Relaxed surfaces of V6C5 (P3112)

Miller indices refer to the conventional cell with roughly a = 5.1 Å, c = 14.4 Å. A slab's termination, or an adsorbate's site, needn't be the most stable one. Unless it was free, the lattice is the bulk crystal's, which may come from another functional.

A (2-1-14) slab (60 C and 72 V atoms), relaxed in RPBE:
132
Lattice="8.8827 0 0 0 17.7027 0 0 0 21.1619" pbc="T T F"
C 2.413 3.395 7.344
C 5.464 3.395 7.336
C 8.378 6.36 7.333
C 5.461 9.306 7.343
C 2.525 15.202 7.35
C 8.372 15.204 7.334
C 5.413 0.405 7.357
C 2.482 0.464 7.414
C 8.39 0.513 7.362
C 2.482 6.354 7.402
C 5.397 6.355 7.406
C 2.413 9.305 7.351
C 8.415 12.211 7.355
C 2.466 12.269 7.409
C 5.438 12.32 7.364
V 3.95 1.975 7.524
V 6.792 10.87 7.544
V 0.996 13.773 7.518
V 7.029 16.768 7.55
V 1.119 1.822 7.585
V 6.743 1.836 7.573
V 3.939 4.851 7.609
V 1.093 4.958 7.557
V 6.792 4.96 7.555
V 6.756 7.748 7.579
V 1.126 7.752 7.575
V 3.938 7.853 7.567
V 3.95 10.703 7.578
V 1.092 10.923 7.598
V 3.82 13.639 7.585
V 7.088 13.647 7.579
V 0.992 16.603 7.581
V 3.853 16.816 7.602
V 8.385 0.493 9.43
V 8.382 6.347 9.384
V 5.438 12.292 9.424
C 0.978 1.919 9.533
C 6.892 1.917 9.522
V 2.382 3.426 9.528
V 5.501 3.424 9.527
C 0.97 4.873 9.541
C 3.94 4.859 9.528
C 6.911 4.87 9.54
C 0.983 7.809 9.537
C 6.892 7.813 9.525
V 2.395 9.335 9.52
C 0.991 10.786 9.53
C 3.966 10.759 9.548
C 6.904 10.772 9.537
C 3.958 13.714 9.548
C 6.942 13.72 9.522
V 2.544 15.229 9.526
C 0.979 16.656 9.549
C 3.948 16.689 9.537
C 6.92 16.674 9.544
V 5.519 0.349 9.57
V 2.362 0.389 9.616
V 2.382 6.307 9.599
V 5.503 6.294 9.593
V 8.387 9.241 9.647
V 5.507 9.391 9.554
V 8.304 12.144 9.562
V 2.581 12.197 9.619
V 8.316 15.294 9.557
V 8.383 3.411 9.69
V 5.432 15.152 9.659
V 3.941 4.841 11.472
V 6.803 7.862 11.546
V 0.991 10.802 11.503
V 7.023 13.757 11.543
V 3.946 16.713 11.515
C 2.45 0.438 11.637
C 5.425 0.442 11.625
V 6.823 1.945 11.563
V 1.062 1.958 11.569
C 2.47 3.382 11.622
C 5.412 3.378 11.621
C 8.381 3.393 11.634
V 1.06 4.828 11.635
V 6.823 4.826 11.633
C 2.451 6.334 11.64
C 5.42 6.333 11.629
V 1.078 7.903 11.592
C 2.478 9.28 11.618
C 5.421 9.298 11.613
C 8.389 9.266 11.625
V 3.875 10.66 11.605
V 6.986 10.725 11.636
C 2.501 12.234 11.64
C 8.4 12.24 11.614
V 3.862 13.81 11.6
C 2.462 15.182 11.625
C 5.432 15.168 11.632
C 8.407 15.195 11.614
V 1.066 16.563 11.608
V 6.836 16.619 11.642
V 3.944 7.759 11.732
V 0.997 13.662 11.738
V 3.94 1.905 11.778
V 8.379 0.398 13.595
V 2.315 0.504 13.583
V 5.567 0.5 13.587
V 2.35 3.292 13.607
V 5.534 3.294 13.605
V 8.38 3.4 13.553
V 8.391 6.277 13.638
V 2.302 6.416 13.589
V 5.56 6.429 13.577
V 8.294 9.138 13.56
V 2.587 9.186 13.612
V 5.433 9.351 13.581
V 5.438 12.181 13.643
V 2.647 12.307 13.583
V 8.261 12.315 13.577
V 5.534 15.031 13.564
V 2.35 15.084 13.618
V 8.391 15.251 13.584
C 6.923 7.787 13.748
C 0.956 1.897 13.756
C 3.937 1.892 13.829
C 6.923 1.897 13.759
C 1.023 4.857 13.826
C 6.854 4.857 13.818
C 3.949 7.738 13.8
C 0.972 7.846 13.805
C 3.931 10.75 13.828
C 6.966 10.752 13.812
C 0.997 13.634 13.798
C 3.974 13.743 13.807
C 6.907 13.685 13.752
C 1.02 16.649 13.819
C 6.854 16.649 13.811

A (2-1-14) slab with N added as an adsorbate (60 C, 1 N and 72 V atoms), relaxed in RPBE with the first 66 atoms held:
133
Lattice="8.8827 0 0 0 17.7027 0 0 0 21.1619" pbc="T T F"
C 5.413 0.405 6.107
C 8.39 0.513 6.112
C 2.413 3.395 6.094
C 5.464 3.395 6.086
C 8.378 6.36 6.083
C 2.413 9.305 6.101
C 5.461 9.306 6.093
C 8.415 12.211 6.105
C 5.438 12.32 6.114
C 2.525 15.202 6.1
C 8.372 15.204 6.084
C 2.482 0.464 6.164
C 2.482 6.354 6.152
C 5.397 6.355 6.156
C 2.466 12.269 6.159
V 1.119 1.822 6.335
V 6.743 1.836 6.323
V 3.95 1.975 6.274
V 1.093 4.958 6.307
V 6.792 4.96 6.305
V 6.756 7.748 6.329
V 1.126 7.752 6.325
V 3.938 7.853 6.317
V 3.95 10.703 6.328
V 1.092 10.923 6.348
V 6.792 10.87 6.294
V 3.82 13.639 6.335
V 7.088 13.647 6.329
V 0.996 13.773 6.268
V 0.992 16.603 6.331
V 7.029 16.768 6.3
V 3.939 4.851 6.359
V 3.853 16.816 6.352
V 8.382 6.347 8.134
V 8.385 0.493 8.18
V 5.438 12.292 8.174
V 5.519 0.349 8.32
C 0.978 1.919 8.283
C 6.892 1.917 8.272
V 2.382 3.426 8.278
V 5.501 3.424 8.277
C 0.97 4.873 8.291
C 3.94 4.859 8.278
C 6.911 4.87 8.29
V 2.382 6.307 8.349
V 5.503 6.294 8.343
C 0.983 7.809 8.287
C 6.892 7.813 8.275
V 2.395 9.335 8.27
V 5.507 9.391 8.304
C 0.991 10.786 8.28
C 3.966 10.759 8.298
C 6.904 10.772 8.287
V 8.304 12.144 8.312
C 3.958 13.714 8.298
C 6.942 13.72 8.272
V 2.544 15.229 8.276
V 8.316 15.294 8.307
C 0.979 16.656 8.299
C 3.948 16.689 8.287
C 6.92 16.674 8.294
V 2.362 0.389 8.366
V 8.383 3.411 8.44
V 8.387 9.241 8.397
V 2.581 12.197 8.369
V 5.432 15.152 8.409
V 3.942 4.847 10.219
V 1.061 1.947 10.329
V 6.827 1.931 10.32
V 1.078 7.904 10.344
V 6.802 7.865 10.298
V 0.992 10.807 10.254
V 3.858 13.785 10.329
V 7.018 13.764 10.302
V 1.049 16.556 10.34
V 3.945 16.701 10.331
C 2.456 0.438 10.378
C 5.425 0.439 10.371
C 2.465 3.382 10.375
C 5.418 3.377 10.374
C 8.383 3.384 10.385
V 1.062 4.821 10.386
V 6.822 4.819 10.386
C 2.45 6.333 10.392
C 5.421 6.331 10.381
C 2.478 9.284 10.371
C 5.419 9.3 10.365
C 8.389 9.27 10.378
V 3.876 10.664 10.357
V 6.984 10.732 10.39
C 2.495 12.237 10.395
C 8.395 12.247 10.376
C 2.457 15.174 10.364
C 5.439 15.166 10.375
C 8.41 15.194 10.364
V 6.859 16.619 10.372
V 3.941 1.939 10.492
V 3.944 7.761 10.488
V 0.996 13.666 10.508
V 2.433 0.399 12.317
V 5.445 0.368 12.323
V 8.382 0.425 12.344
V 8.382 3.381 12.308
V 2.298 6.412 12.342
V 5.561 6.421 12.331
V 8.293 9.142 12.313
V 5.434 9.354 12.334
V 2.633 12.337 12.345
V 8.239 12.357 12.346
V 5.438 15.141 12.303
V 2.482 15.221 12.345
V 8.398 15.267 12.331
V 2.335 3.26 12.362
V 5.551 3.254 12.36
V 8.388 6.276 12.39
V 2.592 9.188 12.367
V 5.442 12.205 12.384
C 0.97 1.884 12.513
C 6.913 1.88 12.513
C 3.937 1.98 12.546
C 6.922 7.788 12.498
C 3.984 13.696 12.514
C 6.884 13.709 12.516
C 0.977 16.655 12.525
N 3.944 16.675 12.501
C 6.916 16.659 12.516
C 6.859 4.849 12.573
C 1.019 4.852 12.578
C 3.948 7.737 12.554
C 0.969 7.845 12.556
C 3.922 10.753 12.581
C 6.966 10.761 12.567
C 1.008 13.63 12.554
